Relaxed structures from a DFT study of the aqueous cleavage of the Si-Ge bond of Si(GeH3)(OH)2-GeH3 (a cluster model of SiGe) by OH⁻; 3 further explicit waters

They can include metastable forms and fragments. Learned potentials proposed many of the starting structures.

The reactants' complex (2 Ge, 15 H, 6 O and 1 Si atoms, charge -1, singlet), relaxed in B3LYP-D4 in a continuum of water:
24
pbc="F F F"
O -1.069 -0.723 -0.496
Si -0.731 0.842 -0.471
O -0.672 1.498 1.064
Ge -2.391 2.177 -1.591
Ge 1.4 1.276 -1.534
O 2.478 -1.224 1.339
O 0.335 -0.315 2.859
O 0.978 -2.34 -0.64
O -1.683 -1.888 1.79
H 2.86 -0.424 0.945
H -0.258 0.918 1.756
H -3.818 1.95 -1.026
H -2.121 3.699 -1.495
H -2.467 1.848 -3.103
H 1.534 2.745 -2.018
H 2.625 1.035 -0.611
H 1.638 0.398 -2.79
H 1.976 -1.645 0.592
H 1.136 -0.639 2.381
H -0.368 -0.961 2.61
H 1.387 -2.218 -1.51
H 0.179 -1.717 -0.634
H -1.456 -2.824 1.688
H -1.49 -1.469 0.894

The products' complex (2 Ge, 15 H, 6 O and 1 Si atoms, charge -1, singlet), relaxed in B3LYP-D4 in a continuum of water:
24
pbc="F F F"
O -0.754 0.305 1.113
Si -1.336 1.173 -0.083
O -2.764 1.975 0.269
Ge -1.762 -0.163 -2.034
Ge 1.759 -2.041 -0.49
O -0.388 2.457 -0.531
O 2.296 2.148 -0.035
O 1.53 0.856 2.229
O -1.545 -2.156 1.629
H 0.618 0.647 1.835
H -3.509 1.419 0.54
H -2.427 -1.525 -1.713
H -0.48 -0.497 -2.835
H -2.711 0.539 -3.042
H 2.824 -2.941 -1.146
H 1.983 -2.016 1.03
H 1.878 -0.62 -1.06
H 2.666 1.47 -0.621
H 2.132 1.676 0.823
H 0.589 2.347 -0.424
H 1.361 1.484 2.947
H -1.247 -1.221 1.411
H 0.363 -2.607 -0.8
H -1.075 -2.71 0.989

An intermediate (2 Ge, 15 H, 6 O and 1 Si atoms, charge -1, singlet), relaxed in B3LYP-D4 in a continuum of water:
24
pbc="F F F"
O -1.329 -0.531 -0.708
Si -0.526 0.349 0.517
O 1.155 0.146 0.78
Ge -1.695 2.048 1.794
Ge 0.078 2.011 -1.295
O 0.211 -3.324 0.776
O 2.751 -0.645 -1.307
O 0.558 -2.295 -1.906
O -0.958 -0.945 1.667
H -1.864 -1.26 -0.352
H 1.358 -0.499 1.477
H -3.143 2.239 1.263
H -1.849 1.774 3.318
H -1.038 3.449 1.677
H 0.706 1.456 -2.622
H -1.128 2.854 -1.84
H 1.097 3.134 -0.897
H 0.386 -3.072 -0.155
H 2.766 0.08 -1.951
H 2.221 -0.291 -0.551
H 1.389 -1.78 -1.797
H -0.138 -1.653 -1.648
H -0.204 -2.517 1.162
H -0.805 -0.729 2.598

An intermediate (2 Ge, 15 H, 6 O and 1 Si atoms, charge -1, singlet), relaxed in B3LYP-D4 in a continuum of water:
24
pbc="F F F"
O -2.039 -0.454 1.646
Si -1.116 0.032 0.385
O -2.199 0.513 -0.751
Ge 0.396 1.786 0.972
Ge -0.477 2.11 -3.135
O -0.232 -1.278 -0.107
O -0.644 -1.507 3.703
O 1.596 -0.836 -2.02
O 0.934 -2.8 1.878
H -1.568 -0.814 2.445
H -1.801 1.014 -1.523
H 1.468 2.002 -0.117
H -0.33 3.132 1.184
H 1.139 1.451 2.287
H 0.206 3.533 -2.882
H -0.754 2.367 -4.69
H 0.93 1.372 -3.404
H 0.441 -1.137 -0.83
H -0.106 -0.834 4.147
H -0.006 -2.021 3.146
H 1.322 -0.036 -2.517
H 1.617 -1.542 -2.686
H 0.685 -3.729 1.758
H 0.537 -2.325 1.11
